Relaxed point defects in Be2GaCuTe4 (I-4)

Each is one defect in a periodic cell, named by the atoms that it adds and removes. Nearby atoms may have rearranged, and its site needn't be the most stable one. Unless it was free, the lattice is the bulk crystal's, which may come from another functional.

One interstitial H atom (Be12Cu6Ga6HTe24, charge +1), loosely relaxed in r2SCAN+rVV10:
49
Lattice="2.908 -8.724 -5.7957 2.908 8.724 -5.7957 8.724 -2.908 5.7957" pbc="T T T"
Be 5.808 -2.886 -8.746
Be 5.776 2.94 -8.592
Te 4.325 -4.217 -7.331
Te 7.282 -1.547 -7.32
Te 4.313 1.562 -7.281
Ga 5.891 -5.722 -5.894
Be 8.725 -2.881 -5.832
Ga 5.818 0.014 -5.791
Ga 11.625 -0.013 -5.795
Ga 5.783 5.811 -5.819
H 5.437 -8.571 -4.375
Te 4.183 -7.221 -4.444
Te 7.394 -4.288 -4.317
Te 13.195 -4.305 -4.333
Te 4.237 -1.481 -4.323
Te 10.048 -1.479 -4.318
Te 7.39 1.503 -4.315
Te 4.23 4.335 -4.325
Cu 5.872 -8.722 -2.905
Be 8.73 -5.797 -2.936
Cu 5.809 -2.887 -2.911
Cu 11.62 -2.901 -2.918
Be 2.894 0.009 -2.94
Be 8.715 0.008 -2.918
Cu 5.812 2.924 -2.922
Be 8.725 5.786 -2.894
Te 10.181 -10.273 -1.532
Te 7.253 -7.127 -1.502
Te 4.398 -4.457 -1.491
Te 10.199 -4.471 -1.505
Te 1.425 -1.34 -1.526
Te 7.244 -1.331 -1.5
Te 4.39 1.338 -1.529
Te 10.201 1.343 -1.517
Te 7.229 4.486 -1.501
Be 11.566 5.78 -0.1
Be 5.805 -5.811 -0.012
Be 11.635 -5.804 -0.03
Ga 8.721 -2.905 -0.003
Be 5.832 0.027 -0.043
Be 11.61 0.011 -0.024
Ga 8.728 2.917 -0.024
Te 4.514 -1.442 1.443
Te 10.333 -7.264 1.466
Te 7.148 -4.402 1.479
Te 10.288 -1.405 1.474
Te 7.147 1.438 1.467
Cu 8.736 -5.836 2.874
Cu 8.715 0.015 2.872
